Relaxed structures: Fm-3m TiN(100) on I4/mmm XeF2(101)

4 cells of TiN(100) on 2 of XeF2(101), with [001] along [010]; the film is strained by −2.8% and −3.8% in the plane and +1.3% along its normal. The learned potential PET-MAD placed the film on the substrate, for up to three pairs of terminations. DFT then relaxed up to 6 Å on each side of the interface, with the rest of the substrate held and the rest of the film rigid, and the same atoms of each slab alone.

The interface (24 F, 24 N, 24 Ti and 12 Xe atoms), relaxed in r2SCAN+rVV10:
84
Lattice="4.1127 0 0 0 8.1428 0 0 0 48" pbc="T T F"
F 2.031 3.409 6.794
F 4.088 7.48 6.794
Xe 2.036 1.685 7.85
Xe 4.092 5.757 7.85
F 4.098 4.013 8.892
F 2.041 8.084 8.892
F 4.107 1.534 10.408
F 2.05 5.605 10.408
Xe 2.052 3.882 11.48
Xe 4.108 7.954 11.48
F 2.056 2.16 12.544
F 0 6.231 12.544
F 0 3.657 14.051
F 2.056 7.728 14.051
Xe 0 1.911 15.072
Xe 2.056 5.983 15.072
F 0 0.166 16.094
F 2.056 4.237 16.094
F 2.056 1.663 17.6
F 0 5.734 17.6
Xe 0 3.989 18.622
Xe 2.056 8.06 18.622
F 0 2.243 19.643
F 2.056 6.314 19.643
F 2.056 3.74 21.15
F 0 7.811 21.15
Xe 2.056 2.009 22.166
Xe 0.007 6.081 22.199
F 2.058 0.253 23.152
F 0.009 4.364 23.234
F 2.889 2.043 25.456
Xe 4.092 0.434 25.618
F 1.188 6.983 25.678
Xe 1.809 4.367 27.333
F 1.859 0.845 28.327
F 3.89 6.819 28.34
Ti 1.842 0.74 30.111
Ti 3.897 6.841 30.12
N 3.899 0.734 30.394
N 1.841 2.766 30.416
N 3.896 4.795 30.391
N 1.841 6.844 30.391
Ti 3.897 2.759 30.52
Ti 1.84 4.805 30.472
N 1.841 0.734 32.482
N 3.897 2.77 32.499
N 1.841 4.803 32.488
Ti 3.897 4.845 32.547
N 3.897 6.838 32.476
Ti 3.898 0.698 32.56
Ti 1.841 2.734 32.562
Ti 1.841 6.869 32.55
Ti 3.897 2.768 34.614
Ti 1.841 4.804 34.606
Ti 1.841 0.729 34.656
N 3.898 0.731 34.714
N 1.841 2.765 34.717
N 3.897 4.808 34.713
N 1.841 6.84 34.71
Ti 3.897 6.844 34.653
N 1.842 0.732 36.817
Ti 3.897 0.733 36.848
Ti 1.841 2.769 36.848
N 3.898 2.768 36.817
N 1.842 4.804 36.817
Ti 3.897 4.804 36.848
Ti 1.841 6.84 36.848
N 3.898 6.839 36.817
Ti 1.838 0.731 38.948
Ti 3.894 2.766 38.948
Ti 1.838 4.802 38.948
Ti 3.894 6.838 38.948
N 3.896 0.73 38.97
N 1.84 2.766 38.97
N 3.896 4.802 38.97
N 1.84 6.838 38.97
Ti 3.897 0.731 40.983
Ti 1.84 2.766 40.983
Ti 3.897 4.802 40.983
Ti 1.84 6.838 40.983
N 1.841 0.732 41.204
N 3.897 2.768 41.204
N 1.841 4.804 41.204
N 3.897 6.84 41.204

The slab of I4/mmm XeF2(101) alone (24 F and 12 Xe atoms), relaxed in r2SCAN+rVV10:
36
Lattice="4.1127 0 0 0 8.1428 0 0 0 33.6" pbc="T T F"
F 2.031 3.409 6.743
F 4.088 7.48 6.743
Xe 2.036 1.685 7.8
Xe 4.092 5.757 7.8
F 4.098 4.013 8.841
F 2.041 8.084 8.841
F 4.107 1.534 10.357
F 2.05 5.605 10.357
Xe 2.052 3.882 11.429
Xe 4.108 7.954 11.429
F 2.056 2.16 12.493
F 0 6.231 12.493
F 0 3.657 14
F 2.056 7.728 14
Xe 0 1.911 15.021
Xe 2.056 5.983 15.021
F 0 0.166 16.043
F 2.056 4.237 16.043
F 2.056 1.663 17.549
F 0 5.734 17.549
Xe 0 3.989 18.571
Xe 2.056 8.06 18.571
F 0 2.243 19.592
F 2.056 6.314 19.592
F 2.056 3.74 21.099
F 0 7.811 21.099
Xe 2.059 2.024 22.154
Xe 0.003 6.096 22.154
F 2.059 0.306 23.208
F 0.003 4.378 23.207
F 0.009 1.862 24.755
F 2.064 5.933 24.756
Xe 0.008 0.127 25.787
Xe 2.064 4.199 25.788
F 2.064 2.474 26.81
F 0.009 6.545 26.809

The strained slab of Fm-3m TiN(100) alone (24 N and 24 Ti atoms), relaxed in r2SCAN+rVV10:
48
Lattice="4.1127 0 0 0 8.1428 0 0 0 24" pbc="T T F"
N 3.9 0.739 6.576
N 1.843 2.775 6.576
N 3.9 4.811 6.576
N 1.843 6.847 6.576
Ti 1.843 0.74 6.759
Ti 3.9 2.775 6.759
Ti 1.843 4.811 6.759
Ti 3.9 6.847 6.759
N 1.843 0.74 8.751
Ti 3.9 0.74 8.836
Ti 1.843 2.775 8.837
N 3.9 2.775 8.751
N 1.843 4.811 8.751
Ti 3.9 4.811 8.837
Ti 1.843 6.847 8.836
N 3.9 6.847 8.751
Ti 1.843 0.74 10.886
Ti 3.9 2.775 10.886
Ti 1.843 4.811 10.886
Ti 3.9 6.847 10.886
N 3.9 0.74 10.965
N 1.843 2.776 10.965
N 3.9 4.811 10.965
N 1.843 6.847 10.965
N 1.844 0.739 13.056
Ti 3.9 0.74 13.087
Ti 1.843 2.776 13.087
N 3.9 2.775 13.056
N 1.844 4.811 13.056
Ti 3.9 4.811 13.087
Ti 1.843 6.847 13.087
N 3.9 6.846 13.056
Ti 1.84 0.738 15.187
N 3.898 0.737 15.209
N 1.842 2.773 15.209
Ti 3.897 2.773 15.187
Ti 1.84 4.809 15.187
N 3.898 4.809 15.209
N 1.842 6.845 15.209
Ti 3.897 6.845 15.187
Ti 3.899 0.738 17.222
Ti 1.842 2.773 17.222
Ti 3.899 4.809 17.222
Ti 1.842 6.845 17.222
N 1.843 0.739 17.443
N 3.899 2.775 17.443
N 1.843 4.811 17.443
N 3.899 6.847 17.443
